Relaxed structures from a DFT study of interstitial O at the coincidence interface of NiAl(110) with Ta-terminated WC-type TaN(0001)

They can include metastable forms and reference structures, such as a clean host or a free molecule. Learned potentials proposed many of the starting structures, and made any amorphous part.

A periodic cell (Al78N60Ni78OTa80), relaxed in r2SCAN with the first 66 atoms held:
297
Lattice="-8.5906 8.0993 0 -5.7271 -12.149 0 -0.0582 0.4346 23.472" pbc="T T T"
Ni -6.718 -8.091 0.208
Ni -8.602 -3.862 0.227
Ni -9.191 -7.837 0.317
Ni -6.102 -4.305 0.259
Ni -3.56 -4.176 0.258
Ni -12.082 -3.805 0.308
Ni -11.728 -0.152 0.332
Ni -0.564 -0.095 0.284
Ni -8.913 0.208 0.302
Ni -9.167 4.173 0.252
Ni -5.968 4.305 0.345
Al -4.942 -9.923 0.364
Al -4.818 -6.424 0.356
Al -10.448 -5.653 0.384
Al -2.179 -2.166 0.442
Al -10.343 -2.115 0.378
Al -7.555 -1.764 0.414
Al -1.997 1.885 0.4
Al -10.459 2.085 0.374
Al -7.443 2.376 0.408
Al -7.668 6.096 0.378
Al -4.993 -2.033 0.492
Ni -3.462 -0.178 0.512
Ni -6.156 0.343 0.475
Al -4.598 2.141 0.517
Al -7.687 -6.005 0.758
N -4.347 -6.405 20.047
N -5.057 -9.253 20.054
N -7.192 -7.238 20.104
N -9.377 -5.212 20.108
N -6.496 -4.389 20.088
N -3.619 -3.574 20.053
N -11.529 -3.186 20.069
N -8.662 -2.391 20.101
N -5.774 -1.571 20.094
N -2.891 -0.736 20.09
N -10.801 -0.348 20.075
N -7.946 0.446 20.101
N -5.075 1.257 20.11
N -2.199 2.089 20.079
N -10.095 2.502 20.054
N -7.24 3.281 20.074
N -4.354 4.089 20.077
N -9.35 5.323 20.077
N -6.504 6.116 20.08
N -8.64 8.171 20.066
Ta -6.258 -10.439 21.516
Ta -8.389 -8.433 21.543
Ta -5.473 -7.631 21.539
Ta -10.57 -6.49 21.504
Ta -4.807 -4.744 21.475
Ta -12.706 -4.4 21.525
Ta -6.971 -2.798 21.55
Ta -4.045 -1.955 21.532
Ta -12.017 -1.556 21.528
Ta -1.183 -1.141 21.531
Ta -9.159 -0.771 21.541
Ta -11.3 1.288 21.519
Ta -8.502 2.066 21.524
Ta -5.632 2.887 21.543
Ta -10.563 4.123 21.522
Ta -7.689 4.861 21.549
Ta -7.681 -5.612 21.599
Ta -9.924 -3.611 21.555
Ta -6.274 0.002 21.598
Ta -3.388 0.92 21.597
Ni -3.376 -6.096 2.347
Ni -11.927 -1.964 2.338
Ni -6.304 -10.101 2.401
Al -4.816 -8.108 2.392
Ni -11.886 -5.929 2.378
Al -13.408 -3.981 2.354
Al -4.804 -4.044 2.409
Al -1.965 -4.034 2.373
Al -10.445 -3.915 2.4
Ni -8.963 -1.921 2.426
Al -1.956 -0.004 2.42
Al -10.432 0.062 2.373
Al -7.605 0.141 2.45
Ni -9.017 2.131 2.375
Al -7.604 4.187 2.377
Ni -9.122 6.122 2.378
Al -7.701 -8.059 2.471
Ni -6.164 -6.063 2.538
Al -7.583 -3.958 2.465
Ni -3.457 -1.999 2.504
Ni -6.223 -1.921 2.536
Al -4.806 0.08 2.51
Ni -3.339 2.062 2.514
Ni -6.151 2.151 2.488
Al -4.757 4.163 2.452
Ni -9.134 -5.979 2.58
Al -4.79 -10.044 4.381
Ni -3.358 -3.953 4.418
Ni -11.94 -3.934 4.38
Al -1.92 -1.961 4.442
Al -10.479 -1.942 4.406
Ni -11.907 0.06 4.381
Ni -0.5 0.062 4.403
Al -10.493 2.103 4.399
Ni -9.065 4.14 4.374
Ni -6.194 4.125 4.444
Al -7.632 6.161 4.401
Al -7.66 -10.047 4.464
Ni -9.103 -7.998 4.516
Ni -6.228 -8.017 4.454
Al -10.54 -5.971 4.521
Al -7.648 -5.994 4.519
Al -4.741 -6.014 4.464
Ni -9.059 -3.973 4.471
Ni -6.201 -4.004 4.48
Al -7.632 -1.944 4.512
Al -4.805 -1.947 4.526
Ni -9.046 0.085 4.461
Ni -6.216 0.102 4.529
Ni -3.365 0.059 4.491
Al -7.635 2.125 4.469
Al -4.775 2.112 4.523
Ni -6.237 -9.998 6.4
Al -4.758 -7.998 6.42
Al -13.392 -3.948 6.389
Ni -11.935 -1.944 6.392
Al -10.498 0.085 6.436
Al -1.918 0.097 6.439
Al -10.485 4.139 6.422
Al -7.609 4.13 6.437
Ni -9.045 6.157 6.44
Al -7.653 -7.977 6.51
Ni -11.971 -5.952 6.512
Ni -6.192 -5.991 6.514
Ni -3.328 -5.971 6.453
Al -10.525 -3.961 6.476
Al -7.621 -3.954 6.513
Al -4.79 -3.949 6.462
Ni -9.076 -1.949 6.491
Ni -3.329 -1.939 6.494
Al -7.646 0.089 6.533
Al -4.763 0.097 6.545
Ni -9.076 2.117 6.473
Ni -6.199 2.094 6.546
Ni -3.336 2.139 6.51
Al -4.794 4.151 6.545
Ni -9.09 -5.966 6.57
Ni -6.209 -1.913 6.558
Al -4.857 -9.983 8.351
Ni -12.091 -3.958 8.444
Ni -3.378 -3.913 8.39
Ni -11.917 0.055 8.423
Ni -0.514 0.139 8.382
Ni -8.999 4.112 8.384
Al -7.612 -9.937 8.524
Ni -6.168 -7.901 8.479
Al -4.731 -5.929 8.495
Ni -9.05 -3.942 8.493
Al -10.504 -1.971 8.473
Al -1.845 -1.895 8.48
Ni -9.128 0.061 8.521
Ni -3.239 0.139 8.518
Al -10.536 2.093 8.474
Al -7.677 2.055 8.546
Al -7.664 6.128 8.535
Ni -9.05 -7.948 8.591
Al -10.575 -6.009 8.559
Al -7.621 -5.904 8.576
Ni -6.15 -3.898 8.573
Al -7.628 -1.92 8.556
Al -4.716 -1.86 8.556
Ni -6.194 0.106 8.6
Al -4.713 2.12 8.578
Ni -6.241 4.064 8.583
Ni -12.145 -1.956 10.213
Al -10.485 4.173 10.189
Al -10.646 -4.004 10.309
Al -13.621 -3.984 10.438
Ni -6.136 -9.704 10.511
Al -4.578 -7.873 10.462
Al -10.556 -0.121 10.541
Al -1.855 0.305 10.539
Al -7.486 -7.674 10.565
Ni -5.941 -5.791 10.604
Ni -3.422 -5.724 10.601
Al -7.667 -4.026 10.571
Al -4.692 -3.604 10.567
Ni -8.947 -2.005 10.614
Ni -6.308 -1.753 10.644
Al -4.626 -0.038 10.574
Al -7.79 0.242 10.586
Ni -6.018 1.922 10.61
Al -7.669 3.764 10.58
Al -4.767 4.154 10.591
Ni -9.308 -5.869 10.738
Ni -2.889 -1.809 10.716
Ni -9.573 2.058 10.737
Ni -3.193 2.285 10.668
Ni -8.947 5.897 10.695
Ni -6.395 6.083 10.691
O -11.468 -3.181 11.753
Ta -6.294 -10.523 12.835
Ta -10.554 4.107 12.822
Ta -8.492 -8.466 12.915
Ta -5.652 -7.643 12.887
Ta -10.554 -6.431 12.927
Ta -7.686 -5.67 12.881
Ta -4.849 -4.87 12.918
Ta -9.775 -3.573 12.908
Ta -6.972 -2.774 12.894
Ta -4.186 -1.993 12.872
Ta -11.993 -1.519 12.859
Ta -1.247 -1.187 12.879
Ta -9.107 -0.716 12.894
Ta -6.27 0.064 12.899
Ta -3.424 0.851 12.898
Ta -11.256 1.288 12.864
Ta -8.325 2.09 12.88
Ta -5.562 2.902 12.914
Ta -12.672 -4.418 12.954
Ta -7.668 4.965 12.952
N -5.072 -9.272 14.318
N -4.358 -6.44 14.345
N -6.504 -4.415 14.35
N -3.651 -3.594 14.318
N -2.933 -0.771 14.335
N -10.805 -0.348 14.333
N -2.222 2.065 14.346
N -10.059 2.478 14.314
N -9.361 5.323 14.341
N -8.643 8.139 14.344
N -7.238 -7.247 14.367
N -9.347 -5.209 14.357
N -11.492 -3.171 14.356
N -8.641 -2.369 14.35
N -5.796 -1.571 14.357
N -7.914 0.463 14.367
N -5.067 1.268 14.362
N -7.206 3.308 14.383
N -4.363 4.111 14.387
N -6.488 6.134 14.391
Ta -10.558 4.103 15.74
Ta -6.261 -10.479 15.754
Ta -8.412 -8.456 15.785
Ta -5.548 -7.648 15.763
Ta -10.554 -6.418 15.795
Ta -7.695 -5.615 15.782
Ta -4.831 -4.808 15.766
Ta -12.705 -4.395 15.787
Ta -9.834 -3.584 15.783
Ta -6.978 -2.783 15.779
Ta -4.116 -1.974 15.764
Ta -11.989 -1.56 15.762
Ta -1.255 -1.162 15.765
Ta -9.125 -0.752 15.773
Ta -6.262 0.053 15.784
Ta -3.399 0.858 15.778
Ta -11.273 1.27 15.753
Ta -8.409 2.082 15.773
Ta -5.546 2.889 15.792
Ta -7.695 4.917 15.792
N -5.069 -9.26 17.201
N -7.217 -7.234 17.222
N -4.352 -6.428 17.199
N -9.357 -5.209 17.23
N -6.505 -4.403 17.22
N -3.632 -3.586 17.199
N -11.507 -3.181 17.215
N -8.646 -2.375 17.224
N -5.784 -1.567 17.222
N -2.92 -0.754 17.215
N -10.794 -0.349 17.207
N -7.931 0.455 17.222
N -5.067 1.263 17.23
N -2.204 2.075 17.215
N -10.081 2.487 17.197
N -7.217 3.289 17.226
N -4.353 4.097 17.23
N -9.368 5.32 17.208
N -6.499 6.129 17.228
N -8.649 8.157 17.209
Ta -6.26 -10.467 18.645
Ta -5.545 -7.631 18.648
Ta -4.83 -4.797 18.637
Ta -11.989 -1.56 18.647
Ta -11.274 1.276 18.64
Ta -10.556 4.113 18.637
Ta -8.408 -8.449 18.666
Ta -10.556 -6.429 18.664
Ta -7.693 -5.614 18.683
Ta -12.705 -4.399 18.655
Ta -9.842 -3.592 18.668
Ta -6.981 -2.779 18.668
Ta -4.11 -1.96 18.656
Ta -1.248 -1.152 18.654
Ta -9.127 -0.759 18.663
Ta -6.261 0.049 18.679
Ta -3.397 0.866 18.675
Ta -8.414 2.074 18.656
Ta -5.548 2.878 18.672
Ta -7.696 4.913 18.662

A periodic cell (Al78N60Ni78OTa80), relaxed in r2SCAN with the first 66 atoms held:
297
Lattice="-8.5906 8.0993 0 -5.7271 -12.149 0 -0.0582 0.4346 23.472" pbc="T T T"
Ni -6.718 -8.091 0.208
Ni -8.602 -3.862 0.227
Ni -9.191 -7.837 0.317
Ni -6.102 -4.305 0.259
Ni -3.56 -4.176 0.258
Ni -12.082 -3.805 0.308
Ni -11.728 -0.152 0.332
Ni -0.564 -0.095 0.284
Ni -8.913 0.208 0.302
Ni -9.167 4.173 0.252
Ni -5.968 4.305 0.345
Al -4.942 -9.923 0.364
Al -4.818 -6.424 0.356
Al -10.448 -5.653 0.384
Al -2.179 -2.166 0.442
Al -10.343 -2.115 0.378
Al -7.555 -1.764 0.414
Al -1.997 1.885 0.4
Al -10.459 2.085 0.374
Al -7.443 2.376 0.408
Al -7.668 6.096 0.378
Al -4.993 -2.033 0.492
Ni -3.462 -0.178 0.512
Ni -6.156 0.343 0.475
Al -4.598 2.141 0.517
Al -7.687 -6.005 0.758
N -4.347 -6.405 20.047
N -5.057 -9.253 20.054
N -7.192 -7.238 20.104
N -9.377 -5.212 20.108
N -6.496 -4.389 20.088
N -3.619 -3.574 20.053
N -11.529 -3.186 20.069
N -8.662 -2.391 20.101
N -5.774 -1.571 20.094
N -2.891 -0.736 20.09
N -10.801 -0.348 20.075
N -7.946 0.446 20.101
N -5.075 1.257 20.11
N -2.199 2.089 20.079
N -10.095 2.502 20.054
N -7.24 3.281 20.074
N -4.354 4.089 20.077
N -9.35 5.323 20.077
N -6.504 6.116 20.08
N -8.64 8.171 20.066
Ta -6.258 -10.439 21.516
Ta -8.389 -8.433 21.543
Ta -5.473 -7.631 21.539
Ta -10.57 -6.49 21.504
Ta -4.807 -4.744 21.475
Ta -12.706 -4.4 21.525
Ta -6.971 -2.798 21.55
Ta -4.045 -1.955 21.532
Ta -12.017 -1.556 21.528
Ta -1.183 -1.141 21.531
Ta -9.159 -0.771 21.541
Ta -11.3 1.288 21.519
Ta -8.502 2.066 21.524
Ta -5.632 2.887 21.543
Ta -10.563 4.123 21.522
Ta -7.689 4.861 21.549
Ta -7.681 -5.612 21.599
Ta -9.924 -3.611 21.555
Ta -6.274 0.002 21.598
Ta -3.388 0.92 21.597
Ni -3.381 -6.097 2.345
Ni -11.927 -1.966 2.338
Ni -6.301 -10.107 2.405
Al -4.816 -8.112 2.391
Ni -11.883 -5.933 2.374
Al -13.406 -3.985 2.355
Al -4.814 -4.043 2.406
Al -1.971 -4.034 2.368
Al -10.444 -3.916 2.4
Ni -8.966 -1.918 2.428
Al -1.956 -0.005 2.423
Al -10.435 0.061 2.372
Al -7.607 0.142 2.449
Ni -9.02 2.132 2.373
Al -7.603 4.186 2.37
Al -4.752 4.161 2.448
Ni -9.122 6.118 2.376
Al -7.697 -8.063 2.468
Ni -6.165 -6.065 2.534
Al -7.585 -3.957 2.465
Ni -3.464 -2.002 2.505
Ni -6.228 -1.916 2.538
Al -4.806 0.08 2.514
Ni -3.336 2.06 2.52
Ni -6.15 2.151 2.489
Ni -9.131 -5.98 2.577
Ni -6.22 -8.023 4.45
Ni -3.379 -3.951 4.408
Ni -11.937 -3.943 4.378
Al -13.373 -1.951 4.387
Al -1.926 -1.959 4.434
Al -10.484 -1.944 4.41
Ni -11.912 0.062 4.385
Ni -0.492 0.054 4.408
Al -10.501 2.105 4.388
Ni -9.065 4.139 4.359
Ni -6.191 4.121 4.433
Al -7.628 6.157 4.397
Al -7.644 -10.054 4.474
Ni -9.093 -8.009 4.506
Al -10.534 -5.978 4.514
Al -7.645 -5.998 4.516
Al -4.752 -6.014 4.46
Ni -9.058 -3.977 4.473
Ni -6.214 -3.999 4.488
Al -7.643 -1.944 4.516
Al -4.817 -1.942 4.529
Ni -9.053 0.089 4.457
Ni -6.225 0.102 4.534
Ni -3.365 0.062 4.503
Al -7.639 2.124 4.464
Al -4.775 2.107 4.523
Ni -6.2 -10.004 6.425
Al -4.753 -8 6.426
Ni -3.341 -5.956 6.432
Al -13.379 -3.955 6.397
Ni -11.935 -1.942 6.408
Al -10.505 0.09 6.435
Al -1.907 0.098 6.448
Al -10.513 4.147 6.38
Al -7.608 4.127 6.422
Ni -9.052 6.158 6.423
Al -7.633 -7.989 6.499
Ni -11.955 -5.971 6.504
Ni -6.196 -5.987 6.515
Al -10.516 -3.969 6.467
Al -7.646 -3.956 6.537
Al -4.806 -3.942 6.466
Ni -9.09 -1.947 6.499
Ni -3.34 -1.925 6.488
Al -7.664 0.088 6.54
Ni -9.089 2.125 6.456
Ni -6.209 2.086 6.543
Ni -3.326 2.13 6.505
Al -4.781 4.14 6.527
Ni -9.078 -5.981 6.562
Ni -6.238 -1.921 6.562
Al -4.775 0.095 6.551
Ni -9.077 4.129 8.307
Ni -12.036 -3.976 8.425
Ni -3.375 -3.912 8.379
Al -13.387 -1.903 8.425
Ni -11.917 0.065 8.429
Ni -0.489 0.13 8.398
Al -7.588 -9.955 8.514
Ni -6.142 -7.924 8.475
Al -4.741 -5.924 8.497
Ni -9.119 -3.965 8.547
Al -10.532 -1.986 8.485
Al -4.735 -1.867 8.542
Al -1.861 -1.886 8.473
Ni -9.168 0.066 8.536
Ni -3.246 0.135 8.525
Al -7.684 2.049 8.536
Al -10.556 2.103 8.462
Al -7.665 6.143 8.491
Ni -9.011 -7.961 8.553
Al -10.554 -6.012 8.555
Al -7.615 -5.905 8.574
Ni -6.164 -3.883 8.583
Al -7.688 -1.928 8.581
Ni -6.218 0.088 8.6
Al -4.701 2.117 8.559
Ni -6.205 4.074 8.553
Al -10.502 4.183 10.197
Al -7.788 3.979 10.299
Al -13.56 -3.937 10.428
Ni -12.018 -2.112 10.399
Ni -6.129 -9.712 10.51
Al -4.583 -7.902 10.46
Al -10.756 -4.101 10.472
Al -10.586 -0.101 10.547
Al -1.823 0.289 10.54
Al -7.469 -7.698 10.553
Ni -5.97 -5.788 10.601
Ni -3.459 -5.73 10.616
Al -7.674 -4.001 10.575
Al -4.706 -3.592 10.57
Ni -6.382 -1.769 10.647
Al -4.637 -0.103 10.573
Al -7.81 0.232 10.583
Ni -5.894 1.855 10.598
Ni -3.16 2.275 10.646
Al -4.693 4.165 10.558
Ni -6.399 6.063 10.649
Ni -9.212 -5.881 10.699
Ni -9.157 -2.083 10.654
Ni -2.894 -1.803 10.73
Ni -9.602 2.049 10.718
Ni -8.974 5.994 10.68
O -7.184 3.31 11.834
Ta -6.283 -10.527 12.84
Ta -11.987 -1.514 12.816
Ta -10.582 4.11 12.825
Ta -8.477 -8.466 12.915
Ta -5.64 -7.648 12.889
Ta -10.543 -6.402 12.896
Ta -7.683 -5.666 12.883
Ta -4.852 -4.87 12.92
Ta -12.634 -4.399 12.878
Ta -9.772 -3.569 12.893
Ta -6.978 -2.781 12.909
Ta -4.193 -1.996 12.879
Ta -1.254 -1.18 12.889
Ta -9.119 -0.729 12.908
Ta -6.273 0.048 12.907
Ta -3.428 0.848 12.884
Ta -11.258 1.281 12.874
Ta -8.376 2.064 12.938
Ta -7.667 4.978 12.944
Ta -5.53 2.902 12.972
N -5.077 -9.275 14.319
N -4.359 -6.442 14.348
N -3.657 -3.594 14.327
N -11.485 -3.17 14.329
N -2.933 -0.77 14.335
N -10.796 -0.349 14.34
N -2.216 2.062 14.339
N -10.061 2.472 14.328
N -9.352 5.33 14.338
N -8.64 8.147 14.332
N -7.236 -7.25 14.366
N -9.347 -5.209 14.35
N -6.507 -4.414 14.356
N -8.64 -2.364 14.363
N -5.799 -1.57 14.367
N -7.924 0.461 14.38
N -5.063 1.267 14.373
N -7.207 3.307 14.401
N -4.357 4.109 14.388
N -6.49 6.139 14.363
Ta -11.988 -1.565 15.746
Ta -10.556 4.105 15.742
Ta -6.259 -10.479 15.752
Ta -8.41 -8.457 15.785
Ta -5.548 -7.649 15.763
Ta -10.554 -6.42 15.784
Ta -7.696 -5.617 15.781
Ta -4.832 -4.81 15.769
Ta -12.701 -4.39 15.762
Ta -9.839 -3.585 15.773
Ta -6.979 -2.782 15.785
Ta -4.115 -1.973 15.769
Ta -1.252 -1.159 15.764
Ta -9.126 -0.752 15.782
Ta -6.262 0.055 15.791
Ta -3.398 0.859 15.778
Ta -11.273 1.268 15.76
Ta -8.41 2.083 15.792
Ta -5.542 2.89 15.809
Ta -7.694 4.923 15.792
N -5.066 -9.261 17.198
N -7.216 -7.234 17.222
N -4.353 -6.429 17.201
N -9.359 -5.21 17.224
N -6.506 -4.404 17.221
N -3.632 -3.586 17.2
N -11.509 -3.182 17.206
N -8.648 -2.376 17.225
N -5.783 -1.566 17.226
N -2.919 -0.753 17.215
N -10.797 -0.351 17.207
N -7.93 0.455 17.231
N -5.065 1.261 17.237
N -2.203 2.075 17.216
N -10.084 2.489 17.204
N -7.217 3.293 17.232
N -4.35 4.101 17.232
N -9.367 5.322 17.208
N -6.498 6.134 17.219
N -8.644 8.157 17.202
Ta -6.259 -10.468 18.644
Ta -5.544 -7.632 18.648
Ta -4.83 -4.798 18.638
Ta -12.704 -4.399 18.648
Ta -11.989 -1.562 18.644
Ta -11.275 1.275 18.642
Ta -10.556 4.114 18.638
Ta -8.407 -8.449 18.666
Ta -10.556 -6.428 18.661
Ta -7.693 -5.615 18.683
Ta -9.843 -3.593 18.665
Ta -6.981 -2.78 18.67
Ta -4.109 -1.959 18.658
Ta -1.246 -1.151 18.653
Ta -9.128 -0.76 18.665
Ta -6.261 0.049 18.683
Ta -3.395 0.867 18.676
Ta -8.414 2.075 18.661
Ta -5.547 2.879 18.676
Ta -7.695 4.916 18.661

A periodic cell (Al78N60Ni78OTa80), relaxed in r2SCAN with the first 66 atoms held:
297
Lattice="-8.5906 8.0993 0 -5.7271 -12.149 0 -0.0582 0.4346 23.472" pbc="T T T"
Ni -6.718 -8.091 0.208
Ni -8.602 -3.862 0.227
Ni -9.191 -7.837 0.317
Ni -6.102 -4.305 0.259
Ni -3.56 -4.176 0.258
Ni -12.082 -3.805 0.308
Ni -11.728 -0.152 0.332
Ni -0.564 -0.095 0.284
Ni -8.913 0.208 0.302
Ni -9.167 4.173 0.252
Ni -5.968 4.305 0.345
Al -4.942 -9.923 0.364
Al -4.818 -6.424 0.356
Al -10.448 -5.653 0.384
Al -2.179 -2.166 0.442
Al -10.343 -2.115 0.378
Al -7.555 -1.764 0.414
Al -1.997 1.885 0.4
Al -10.459 2.085 0.374
Al -7.443 2.376 0.408
Al -7.668 6.096 0.378
Al -4.993 -2.033 0.492
Ni -3.462 -0.178 0.512
Ni -6.156 0.343 0.475
Al -4.598 2.141 0.517
Al -7.687 -6.005 0.758
N -4.347 -6.405 20.047
N -5.057 -9.253 20.054
N -7.192 -7.238 20.104
N -9.377 -5.212 20.108
N -6.496 -4.389 20.088
N -3.619 -3.574 20.053
N -11.529 -3.186 20.069
N -8.662 -2.391 20.101
N -5.774 -1.571 20.094
N -2.891 -0.736 20.09
N -10.801 -0.348 20.075
N -7.946 0.446 20.101
N -5.075 1.257 20.11
N -2.199 2.089 20.079
N -10.095 2.502 20.054
N -7.24 3.281 20.074
N -4.354 4.089 20.077
N -9.35 5.323 20.077
N -6.504 6.116 20.08
N -8.64 8.171 20.066
Ta -6.258 -10.439 21.516
Ta -8.389 -8.433 21.543
Ta -5.473 -7.631 21.539
Ta -10.57 -6.49 21.504
Ta -4.807 -4.744 21.475
Ta -12.706 -4.4 21.525
Ta -6.971 -2.798 21.55
Ta -4.045 -1.955 21.532
Ta -12.017 -1.556 21.528
Ta -1.183 -1.141 21.531
Ta -9.159 -0.771 21.541
Ta -11.3 1.288 21.519
Ta -8.502 2.066 21.524
Ta -5.632 2.887 21.543
Ta -10.563 4.123 21.522
Ta -7.689 4.861 21.549
Ta -7.681 -5.612 21.599
Ta -9.924 -3.611 21.555
Ta -6.274 0.002 21.598
Ta -3.388 0.92 21.597
Ni -3.375 -6.112 2.347
Ni -11.927 -1.982 2.335
Ni -6.299 -10.126 2.406
Al -4.813 -8.128 2.389
Ni -11.888 -5.951 2.376
Al -4.811 -4.066 2.409
Al -1.968 -4.05 2.37
Al -13.406 -4.003 2.358
Al -10.448 -3.936 2.399
Ni -8.966 -1.944 2.425
Al -10.432 0.041 2.368
Al -1.955 -0.024 2.432
Al -7.609 0.116 2.446
Ni -9.019 2.11 2.373
Al -7.611 4.17 2.374
Ni -9.125 6.103 2.379
Al -7.705 -8.089 2.464
Ni -6.165 -6.089 2.532
Al -7.593 -3.986 2.47
Ni -6.232 -1.953 2.536
Ni -3.462 -2.019 2.507
Al -4.814 0.052 2.515
Ni -3.342 2.029 2.524
Ni -6.164 2.131 2.49
Al -4.764 4.134 2.452
Ni -9.142 -6.009 2.574
Ni -6.217 -8.07 4.439
Ni -11.936 -3.986 4.384
Ni -3.366 -3.995 4.413
Al -13.364 -1.994 4.386
Al -10.482 -1.991 4.404
Al -1.924 -1.997 4.447
Ni -11.901 0.018 4.376
Ni -0.482 0.018 4.422
Al -10.5 2.066 4.394
Ni -9.072 4.097 4.37
Ni -6.217 4.079 4.448
Al -7.639 6.118 4.405
Al -7.644 -10.101 4.479
Ni -9.109 -8.06 4.502
Al -7.652 -6.053 4.507
Al -4.747 -6.06 4.459
Al -10.547 -6.031 4.511
Ni -9.069 -4.031 4.479
Ni -6.221 -4.049 4.483
Al -7.652 -1.999 4.514
Al -4.821 -1.994 4.528
Ni -9.056 0.042 4.451
Ni -6.243 0.045 4.532
Ni -3.375 0.02 4.51
Al -7.653 2.078 4.47
Al -4.802 2.058 4.512
Ni -6.163 -10.079 6.423
Al -4.737 -8.076 6.409
Ni -3.337 -6.021 6.445
Al -13.353 -4.026 6.428
Ni -11.908 -2.021 6.415
Al -10.503 0.023 6.431
Al -1.91 0.034 6.448
Al -10.501 4.087 6.42
Al -7.641 -8.077 6.477
Ni -11.972 -6.054 6.499
Ni -9.093 -6.079 6.542
Ni -6.203 -6.07 6.501
Al -10.511 -4.053 6.479
Al -7.667 -4.039 6.537
Al -4.814 -4.01 6.452
Ni -9.102 -2.018 6.492
Ni -3.347 -1.991 6.49
Al -7.68 0.014 6.538
Al -4.801 0.018 6.546
Ni -6.238 2.013 6.546
Ni -9.099 2.053 6.472
Ni -3.382 2.056 6.478
Al -7.638 4.061 6.451
Al -4.826 4.056 6.527
Ni -9.05 6.109 6.457
Ni -6.254 -1.994 6.555
Al -7.667 -10.078 8.405
Ni -6.122 -8.088 8.431
Ni -3.413 -3.984 8.376
Ni -11.907 -0.021 8.419
Ni -0.479 0.067 8.409
Ni -9.047 4.032 8.404
Ni -9.075 -8.088 8.513
Al -10.555 -6.167 8.53
Al -7.611 -6.035 8.539
Al -4.766 -6.004 8.476
Ni -11.942 -4.13 8.477
Ni -6.192 -3.987 8.542
Al -13.27 -2.05 8.453
Al -10.51 -2.081 8.513
Al -1.862 -1.977 8.478
Ni -9.173 -0.023 8.539
Ni -3.284 0.026 8.509
Al -10.567 2.018 8.483
Al -7.713 1.979 8.541
Al -7.678 6.038 8.532
Ni -9.147 -4.096 8.594
Al -7.688 -2.017 8.569
Al -4.765 -1.941 8.554
Ni -6.253 0.026 8.607
Al -4.753 2.022 8.567
Ni -6.279 3.967 8.613
Ni -6.272 -10.055 10.211
Al -10.58 4.048 10.199
Al -4.671 -7.996 10.338
Al -7.482 -7.958 10.442
Al -13.546 -4.095 10.428
Al -4.781 -3.685 10.549
Al -1.868 0.154 10.526
Ni -6.073 -5.956 10.578
Al -10.676 -4.57 10.588
Al -7.642 -4.04 10.571
Ni -11.627 -2.532 10.625
Ni -6.379 -1.784 10.643
Al -10.628 -0.198 10.557
Al -4.652 -0.107 10.571
Al -7.83 0.198 10.591
Ni -6.022 1.875 10.623
Ni -3.223 2.172 10.63
Al -7.756 3.662 10.601
Al -4.734 4.118 10.569
Ni -8.895 -6.105 10.667
Ni -3.557 -5.875 10.675
Ni -9.068 -2.1 10.651
Ni -2.961 -1.928 10.675
Ni -9.057 5.818 10.687
Ni -6.56 5.847 10.713
Ni -9.649 1.972 10.783
O -5.087 -9.169 11.71
Ta -6.277 -10.485 12.83
Ta -10.542 4.111 12.831
Ta -8.516 -8.436 12.886
Ta -5.597 -7.589 12.948
Ta -10.549 -6.406 12.892
Ta -7.681 -5.639 12.894
Ta -4.841 -4.853 12.933
Ta -12.641 -4.388 12.883
Ta -9.791 -3.528 12.879
Ta -6.985 -2.774 12.908
Ta -4.19 -1.99 12.864
Ta -11.979 -1.509 12.902
Ta -1.243 -1.19 12.88
Ta -9.111 -0.717 12.907
Ta -6.274 0.065 12.901
Ta -3.427 0.862 12.882
Ta -11.221 1.291 12.897
Ta -8.323 2.082 12.897
Ta -5.569 2.912 12.903
Ta -7.67 4.965 12.945
N -5.08 -9.261 14.35
N -9.348 -5.192 14.345
N -3.647 -3.586 14.325
N -11.482 -3.149 14.331
N -2.935 -0.765 14.323
N -2.213 2.073 14.32
N -10.049 2.486 14.335
N -9.358 5.332 14.341
N -8.647 8.169 14.314
N -7.224 -7.231 14.366
N -4.353 -6.431 14.372
N -6.504 -4.397 14.363
N -8.638 -2.352 14.363
N -5.795 -1.563 14.36
N -10.783 -0.337 14.365
N -7.91 0.466 14.377
N -5.068 1.277 14.354
N -7.204 3.316 14.382
N -4.362 4.128 14.37
N -6.478 6.145 14.361
Ta -10.554 4.112 15.747
Ta -6.265 -10.472 15.755
Ta -8.409 -8.446 15.772
Ta -5.55 -7.636 15.786
Ta -10.552 -6.409 15.78
Ta -7.695 -5.606 15.784
Ta -4.829 -4.799 15.776
Ta -12.701 -4.382 15.758
Ta -9.836 -3.576 15.773
Ta -6.976 -2.774 15.786
Ta -4.113 -1.965 15.763
Ta -11.984 -1.555 15.772
Ta -1.253 -1.15 15.758
Ta -9.119 -0.745 15.785
Ta -6.256 0.062 15.786
Ta -3.396 0.866 15.768
Ta -11.268 1.278 15.771
Ta -8.403 2.091 15.78
Ta -5.542 2.899 15.785
Ta -7.69 4.928 15.786
N -5.069 -9.258 17.207
N -7.22 -7.228 17.225
N -4.349 -6.42 17.211
N -9.359 -5.203 17.224
N -6.505 -4.397 17.224
N -3.629 -3.579 17.202
N -11.508 -3.18 17.212
N -8.646 -2.371 17.226
N -5.78 -1.56 17.224
N -2.917 -0.747 17.211
N -10.791 -0.344 17.217
N -7.926 0.462 17.227
N -5.063 1.27 17.227
N -2.205 2.082 17.21
N -10.077 2.495 17.204
N -7.213 3.297 17.225
N -4.351 4.105 17.221
N -9.364 5.328 17.205
N -6.497 6.139 17.214
N -8.645 8.162 17.2
Ta -6.26 -10.466 18.644
Ta -4.829 -4.793 18.641
Ta -12.704 -4.397 18.648
Ta -11.272 1.279 18.646
Ta -10.553 4.118 18.639
Ta -8.408 -8.446 18.662
Ta -5.545 -7.629 18.654
Ta -10.556 -6.426 18.658
Ta -7.694 -5.611 18.684
Ta -9.842 -3.59 18.666
Ta -6.98 -2.776 18.671
Ta -4.108 -1.956 18.656
Ta -11.988 -1.56 18.65
Ta -1.246 -1.148 18.651
Ta -9.125 -0.757 18.667
Ta -6.259 0.053 18.68
Ta -3.395 0.87 18.672
Ta -8.411 2.078 18.658
Ta -5.546 2.882 18.669
Ta -7.694 4.918 18.658
